Relaxed structures: P63mc AlN(11-20) on Fd-3m Si(110)

3 cells of AlN(11-20) on 4 of Si(110), with [1-100] along [001]; the film is strained by +3.0% and +1.1% in the plane and −0.9% along its normal. The learned potential PET-MAD placed the film on the substrate, for up to three pairs of terminations. DFT then relaxed up to 6 Å on each side of the interface, with the rest of the substrate held and the rest of the film rigid, and the same atoms of each slab alone.

The strained slab of P63mc AlN(11-20) alone (72 Al and 72 N atoms), relaxed in r2SCAN+rVV10:
144
Lattice="0 5.431 0 -15.3612 0 0 0 0 30.24" pbc="T T F"
N -11.784 1.656 6.707
N -6.663 1.656 6.707
N -1.543 1.656 6.707
N -14.344 5.336 6.707
N -9.223 5.336 6.707
N -4.103 5.336 6.707
Al -10.998 0.051 6.871
Al -5.877 0.051 6.871
Al -0.757 0.051 6.871
Al -13.558 1.51 6.871
Al -8.437 1.51 6.87
Al -3.317 1.51 6.87
N -14.301 2.601 8.189
Al -11.111 2.606 8.15
N -9.18 2.601 8.189
Al -5.99 2.606 8.15
N -4.06 2.601 8.189
Al -0.87 2.606 8.15
Al -13.671 4.386 8.15
N -11.74 4.391 8.188
Al -8.551 4.386 8.15
N -6.62 4.39 8.189
Al -3.43 4.386 8.15
N -1.5 4.391 8.188
N -11.725 1.685 9.739
N -6.604 1.685 9.739
N -1.484 1.685 9.739
N -14.285 5.306 9.739
N -9.164 5.306 9.739
N -4.044 5.306 9.739
Al -13.659 1.679 9.753
Al -8.539 1.679 9.753
Al -3.418 1.679 9.753
Al -11.099 5.313 9.753
Al -5.979 5.313 9.753
Al -0.858 5.313 9.753
N -14.289 2.6 11.278
Al -11.098 2.594 11.274
N -9.168 2.6 11.278
Al -5.978 2.594 11.274
N -4.048 2.6 11.278
Al -0.858 2.594 11.274
Al -13.659 4.397 11.274
N -11.729 4.391 11.278
Al -8.539 4.397 11.274
N -6.608 4.391 11.278
Al -3.418 4.397 11.274
N -1.488 4.391 11.278
Al -13.658 1.682 12.814
N -11.726 1.677 12.814
Al -8.537 1.682 12.814
N -6.606 1.677 12.814
Al -3.417 1.682 12.814
N -1.485 1.677 12.814
N -14.288 5.314 12.814
Al -11.098 5.309 12.814
N -9.168 5.314 12.814
Al -5.978 5.309 12.814
N -4.047 5.314 12.814
Al -0.858 5.309 12.814
N -14.288 2.598 14.351
Al -11.098 2.593 14.352
N -9.168 2.598 14.351
Al -5.978 2.593 14.352
N -4.047 2.598 14.351
Al -0.858 2.593 14.352
Al -13.658 4.397 14.352
N -11.726 4.392 14.352
Al -8.537 4.397 14.352
N -6.606 4.392 14.352
Al -3.417 4.397 14.352
N -1.485 4.392 14.352
Al -13.658 1.682 15.889
N -11.726 1.677 15.889
Al -8.537 1.682 15.889
N -6.606 1.677 15.889
Al -3.417 1.682 15.889
N -1.485 1.677 15.889
N -14.288 5.314 15.889
Al -11.098 5.309 15.889
N -9.168 5.314 15.889
Al -5.978 5.309 15.889
N -4.047 5.314 15.889
Al -0.858 5.309 15.889
N -14.288 2.598 17.426
Al -11.098 2.593 17.427
N -9.168 2.598 17.426
Al -5.978 2.593 17.427
N -4.047 2.598 17.426
Al -0.858 2.593 17.427
Al -13.658 4.397 17.427
N -11.726 4.392 17.427
Al -8.537 4.397 17.427
N -6.606 4.392 17.427
Al -3.417 4.397 17.427
N -1.485 4.392 17.427
Al -13.659 1.68 18.96
N -11.73 1.676 18.961
Al -8.539 1.68 18.96
N -6.61 1.676 18.961
Al -3.418 1.68 18.96
N -1.49 1.676 18.961
N -14.29 5.315 18.961
Al -11.098 5.312 18.959
N -9.169 5.315 18.961
Al -5.978 5.312 18.959
N -4.049 5.315 18.961
Al -0.858 5.312 18.959
N -14.287 2.59 20.497
Al -11.101 2.597 20.478
N -9.167 2.59 20.497
Al -5.981 2.597 20.478
N -4.046 2.59 20.497
Al -0.861 2.597 20.478
Al -13.661 4.394 20.479
N -11.726 4.402 20.497
Al -8.54 4.394 20.479
N -6.605 4.402 20.497
Al -3.42 4.394 20.479
N -1.485 4.402 20.497
N -11.742 1.675 22.049
N -6.622 1.675 22.049
N -1.502 1.675 22.049
N -14.302 5.316 22.05
N -9.181 5.316 22.05
N -4.061 5.316 22.05
Al -13.672 1.669 22.084
Al -8.552 1.669 22.084
Al -3.431 1.669 22.084
Al -11.112 5.324 22.082
Al -5.992 5.324 22.082
Al -0.871 5.324 22.082
Al -10.998 2.771 23.355
Al -5.878 2.771 23.355
Al -0.758 2.771 23.355
Al -13.559 4.221 23.359
Al -8.438 4.221 23.359
Al -3.318 4.221 23.359
N -14.348 2.619 23.521
N -9.228 2.619 23.521
N -4.108 2.619 23.521
N -11.789 4.372 23.518
N -6.668 4.372 23.518
N -1.548 4.372 23.518
